Relaxed structures: Ti3C2As

Biaxial strain was applied to Ti3C2As in the (10-10) plane. Positive strain is tensile. Indices refer to the conventional cell of the ordered crystal (P63/mmc). The atoms and the rest of the lattice relaxed, so that the only stress is the imposed one.

Ti3C2As (P63/mmc), relaxed in PBEsol:
{"group": "P6_3/mmc", "cell": {"a": 3.113, "c": 16.991}, "sites": [["As", "2b", 0, 0, 0.25], ["C", "4f", "1/3", "2/3", 0.5739], ["Ti", "2a", 0, 0, 0], ["Ti", "4f", "1/3", "2/3", 0.1374]]}

Ti3C2As (P63/mmc), relaxed in r2SCAN+D3(BJ):
{"group": "P6_3/mmc", "cell": {"a": 3.142, "c": 16.836}, "sites": [["As", "2b", 0, 0, 0.25], ["C", "4f", "1/3", "2/3", 0.575], ["Ti", "2a", 0, 0, 0], ["Ti", "4f", "1/3", "2/3", 0.1389]]}

Ti3C2As (P63/mmc), relaxed in HSE06:
{"group": "P6_3/mmc", "cell": {"a": 3.139, "c": 16.836}, "sites": [["As", "2b", 0, 0, 0.25], ["C", "4f", "1/3", "2/3", 0.5749], ["Ti", "2a", 0, 0, 0], ["Ti", "4f", "1/3", "2/3", 0.1387]]}

Ti3C2As (P63/mmc), -1% biaxial strain in the (10-10) plane, relaxed in r2SCAN:
{"group": "Cmcm", "cell": {"a": 3.128, "b": 5.53, "c": 16.746}, "sites": [["As", "4c", 0, 0.0018, 0.75], ["C", "8f", 0, 0.3339, 0.0752], ["Ti", "4a", 0, 0, 0], ["Ti", "8f", 0, 0.3326, 0.6391]]}

Ti3C2As (P63/mmc), -1% biaxial strain in the (10-10) plane, relaxed in PBEsol:
{"group": "Cmcm", "cell": {"a": 3.082, "b": 5.451, "c": 16.821}, "sites": [["As", "4c", 0, 0.003, 0.75], ["C", "8f", 0, 0.3333, 0.0742], ["Ti", "4a", 0, 0, 0], ["Ti", "8f", 0, 0.3337, 0.638]]}

Ti3C2As (P63/mmc), -1% biaxial strain in the (10-10) plane, relaxed in r2SCAN+D3(BJ):
{"group": "Cmcm", "cell": {"a": 3.111, "b": 5.501, "c": 16.666}, "sites": [["As", "4c", 0, 0.0021, 0.75], ["C", "8f", 0, 0.3337, 0.0752], ["Ti", "4a", 0, 0, 0], ["Ti", "8f", 0, 0.3328, 0.6393]]}

Ti3C2As (P63/mmc), -1% biaxial strain in the (10-10) plane, relaxed in HSE06:
{"group": "Cmcm", "cell": {"a": 3.108, "b": 5.5, "c": 16.663}, "sites": [["As", "4c", 0, 0.0019, 0.75], ["C", "8f", 0, 0.334, 0.0751], ["Ti", "4a", 0, 0, 0], ["Ti", "8f", 0, 0.3323, 0.6391]]}

Ti3C2As (P63/mmc), -2% biaxial strain in the (10-10) plane, relaxed in r2SCAN:
{"group": "Cmcm", "cell": {"a": 3.096, "b": 5.577, "c": 16.577}, "sites": [["As", "4c", 0, 0.0035, 0.75], ["C", "8f", 0, 0.3343, 0.0754], ["Ti", "4a", 0, 0, 0], ["Ti", "8f", 0, 0.332, 0.6395]]}

Ti3C2As (P63/mmc), -2% biaxial strain in the (10-10) plane, relaxed in PBEsol:
{"group": "Cmcm", "cell": {"a": 3.051, "b": 5.503, "c": 16.651}, "sites": [["As", "4c", 0, 0.0056, 0.75], ["C", "8f", 0, 0.3333, 0.0745], ["Ti", "4a", 0, 0, 0], ["Ti", "8f", 0, 0.334, 0.6385]]}

Ti3C2As (P63/mmc), -2% biaxial strain in the (10-10) plane, relaxed in r2SCAN+D3(BJ):
{"group": "Cmcm", "cell": {"a": 3.08, "b": 5.547, "c": 16.498}, "sites": [["As", "4c", 0, 0.0041, 0.75], ["C", "8f", 0, 0.3341, 0.0753], ["Ti", "4a", 0, 0, 0], ["Ti", "8f", 0, 0.3325, 0.6397]]}

Ti3C2As (P63/mmc), -2% biaxial strain in the (10-10) plane, relaxed in HSE06:
{"group": "Cmcm", "cell": {"a": 3.077, "b": 5.544, "c": 16.495}, "sites": [["As", "4c", 0, 0.0034, 0.75], ["C", "8f", 0, 0.3344, 0.0752], ["Ti", "4a", 0, 0, 0], ["Ti", "8f", 0, 0.3317, 0.6393]]}

Ti3C2As (P63/mmc), -3% biaxial strain in the (10-10) plane, relaxed in r2SCAN:
{"group": "Cmcm", "cell": {"a": 3.065, "b": 5.621, "c": 16.408}, "sites": [["As", "4c", 0, 0.0053, 0.75], ["C", "8f", 0, 0.3347, 0.0755], ["Ti", "4a", 0, 0, 0], ["Ti", "8f", 0, 0.3317, 0.6398]]}

Ti3C2As (P63/mmc), -3% biaxial strain in the (10-10) plane, relaxed in PBEsol:
{"group": "Cmcm", "cell": {"a": 3.02, "b": 5.557, "c": 16.481}, "sites": [["As", "4c", 0, 0.0081, 0.75], ["C", "8f", 0, 0.3335, 0.0747], ["Ti", "4a", 0, 0, 0], ["Ti", "8f", 0, 0.3341, 0.6389]]}

Ti3C2As (P63/mmc), -3% biaxial strain in the (10-10) plane, relaxed in r2SCAN+D3(BJ):
{"group": "Cmcm", "cell": {"a": 3.048, "b": 5.591, "c": 16.329}, "sites": [["As", "4c", 0, 0.006, 0.75], ["C", "8f", 0, 0.3344, 0.0754], ["Ti", "4a", 0, 0, 0], ["Ti", "8f", 0, 0.3323, 0.6399]]}

Ti3C2As (P63/mmc), -3% biaxial strain in the (10-10) plane, relaxed in HSE06:
{"group": "Cmcm", "cell": {"a": 3.045, "b": 5.587, "c": 16.327}, "sites": [["As", "4c", 0, 0.0051, 0.75], ["C", "8f", 0, 0.3348, 0.0753], ["Ti", "4a", 0, 0, 0], ["Ti", "8f", 0, 0.3312, 0.6396]]}

Ti3C2As (P63/mmc), -3% biaxial strain in the (10-10) plane, other dimensions held, relaxed in r2SCAN:
{"group": "Cmcm", "cell": {"a": 3.065, "b": 5.472, "c": 16.408}, "sites": [["As", "4c", 0, 0.0039, 0.75], ["C", "8f", 0, 0.3336, 0.0752], ["Ti", "4a", 0, 0, 0], ["Ti", "8f", 0, 0.3332, 0.6399]]}

Ti3C2As (P63/mmc), -3% biaxial strain in the (10-10) plane, other dimensions held, relaxed in PBEsol:
{"group": "Cmcm", "cell": {"a": 3.02, "b": 5.392, "c": 16.481}, "sites": [["As", "4c", 0, 0.0054, 0.75], ["C", "8f", 0, 0.3328, 0.0743], ["Ti", "4a", 0, 0, 0], ["Ti", "8f", 0, 0.3347, 0.6389]]}

Ti3C2As (P63/mmc), -3% biaxial strain in the (10-10) plane, other dimensions held, relaxed in r2SCAN+D3(BJ):
{"group": "Cmcm", "cell": {"a": 3.048, "b": 5.443, "c": 16.329}, "sites": [["As", "4c", 0, 0.0043, 0.75], ["C", "8f", 0, 0.3334, 0.0752], ["Ti", "4a", 0, 0, 0], ["Ti", "8f", 0, 0.3335, 0.64]]}

Ti3C2As (P63/mmc), -3% biaxial strain in the (10-10) plane, other dimensions held, relaxed in HSE06:
{"group": "Cmcm", "cell": {"a": 3.045, "b": 5.437, "c": 16.327}, "sites": [["As", "4c", 0, 0.0038, 0.75], ["C", "8f", 0, 0.3336, 0.0751], ["Ti", "4a", 0, 0, 0], ["Ti", "8f", 0, 0.333, 0.6398]]}
